Relaxed structures: P42/mnm NiF2(101) on C2/c Ta2O5(100)

1 cell of NiF2(101) on 1 of Ta2O5(100), with [010] along [010]; the film is strained by +4.8% and −0.5% in the plane and −1.3% along its normal. The learned potential PET-MAD placed the film on the substrate, for up to three pairs of terminations. DFT then relaxed up to 6 Å on each side of the interface, with the rest of the substrate held and the rest of the film rigid, and the same atoms of each slab alone.

The interface (32 F, 16 Ni, 30 O and 12 Ta atoms), relaxed in r2SCAN+rVV10:
90
Lattice="4.8378 0 0 0 5.5109 0 0 0 51.2" pbc="T T F"
O 4.69 2.388 6.801
O 0.137 5.141 6.803
Ta 3.755 0.892 7.609
O 2.269 2.119 7.616
Ta 1.074 3.646 7.61
O 2.556 4.876 7.615
O 4.342 0.986 9.403
O 0.492 3.737 9.406
O 2.139 0.108 10.743
O 2.699 2.864 10.743
Ta 3.644 1.339 11.137
Ta 1.195 4.095 11.138
O 0.348 2.291 11.952
O 4.49 5.046 11.952
O 2.767 1.221 13.056
O 2.071 3.976 13.056
Ta 1.231 2.188 13.873
Ta 3.607 4.943 13.873
O 0.273 0.659 14.259
O 4.565 3.414 14.259
O 1.959 2.548 15.604
O 2.879 5.304 15.604
O 4.565 1.682 16.949
O 0.273 4.437 16.949
Ta 3.607 0.153 17.334
Ta 1.231 2.908 17.334
O 2.071 1.12 18.152
O 2.767 3.876 18.152
O 4.49 0.054 19.258
O 0.348 2.809 19.258
Ta 1.19 1.011 20.073
Ta 3.648 3.767 20.073
O 2.697 2.241 20.459
O 2.141 4.997 20.459
O 0.465 1.384 21.802
O 4.375 4.14 21.802
O 2.642 0.398 23.262
O 2.199 3.153 23.262
Ta 1.143 1.652 23.554
Ta 3.698 4.408 23.554
O 4.56 2.697 24.386
O 0.281 5.453 24.386
F 2.022 1.577 25.528
F 2.818 4.333 25.528
Ni 3.672 2.6 26.174
Ni 1.169 5.355 26.174
F 4.511 0.944 26.92
F 0.33 3.698 26.921
F 2.743 2.557 27.963
F 2.101 5.312 27.962
Ni 3.619 0.903 28.694
Ni 1.225 3.659 28.694
F 0.296 2.022 29.413
F 4.55 4.778 29.415
F 2.704 0.816 30.464
F 2.139 3.573 30.464
Ni 1.212 1.943 31.184
Ni 3.632 4.698 31.185
F 0.269 0.343 31.938
F 4.575 3.098 31.938
F 2.157 1.863 32.947
F 2.688 4.617 32.948
Ni 1.212 0.264 33.7
Ni 3.632 3.018 33.701
F 4.575 1.419 34.453
F 0.269 4.174 34.454
F 2.157 0.183 35.463
F 2.688 2.937 35.464
Ni 3.632 1.339 36.217
Ni 1.212 4.095 36.216
F 0.269 2.495 36.969
F 4.575 5.25 36.969
F 2.688 1.258 37.98
F 2.157 4.014 37.979
Ni 1.212 2.416 38.732
Ni 3.632 5.17 38.733
F 0.269 0.815 39.485
F 4.575 3.571 39.485
F 2.144 2.343 40.495
F 2.699 5.096 40.494
Ni 1.237 0.725 41.233
Ni 3.608 3.48 41.233
F 4.568 1.863 41.893
F 0.277 4.621 41.896
F 2.162 0.601 43.059
F 2.679 3.354 43.055
Ni 3.772 1.704 43.663
Ni 1.075 4.458 43.666
F 4.636 0.188 44.405
F 0.207 2.946 44.408

The strained slab of P42/mnm NiF2(101) alone (32 F and 16 Ni atoms), relaxed in r2SCAN+rVV10:
48
Lattice="4.8378 0 0 0 5.5109 0 0 0 32" pbc="T T F"
F 2.186 1.465 6.57
F 2.659 4.224 6.57
Ni 3.52 2.672 7.282
Ni 1.321 5.427 7.284
F 4.573 1.034 7.908
F 0.269 3.788 7.907
F 2.712 2.549 9.069
F 2.127 5.306 9.072
Ni 3.652 0.907 9.717
Ni 1.189 3.662 9.716
F 0.293 2.027 10.441
F 4.547 4.781 10.44
F 2.723 0.835 11.495
F 2.121 3.59 11.492
Ni 1.212 1.952 12.211
Ni 3.631 4.707 12.212
F 0.269 0.352 12.965
F 4.575 3.107 12.965
F 2.156 1.871 13.974
F 2.687 4.625 13.975
Ni 1.212 0.272 14.727
Ni 3.631 3.027 14.728
F 4.575 1.428 15.48
F 0.269 4.183 15.481
F 2.156 0.192 16.49
F 2.687 2.946 16.491
Ni 3.631 1.348 17.244
Ni 1.212 4.104 17.243
F 0.269 2.504 17.997
F 4.575 5.259 17.997
F 2.687 1.266 19.007
F 2.156 4.023 19.006
Ni 1.212 2.424 19.759
Ni 3.631 5.179 19.76
F 0.269 0.824 20.512
F 4.575 3.58 20.512
F 2.143 2.352 21.522
F 2.699 5.105 21.521
Ni 1.236 0.733 22.259
Ni 3.608 3.489 22.26
F 4.567 1.872 22.92
F 0.276 4.63 22.923
F 2.161 0.61 24.086
F 2.679 3.363 24.082
Ni 3.771 1.713 24.69
Ni 1.074 4.467 24.693
F 4.636 0.197 25.432
F 0.206 2.955 25.435
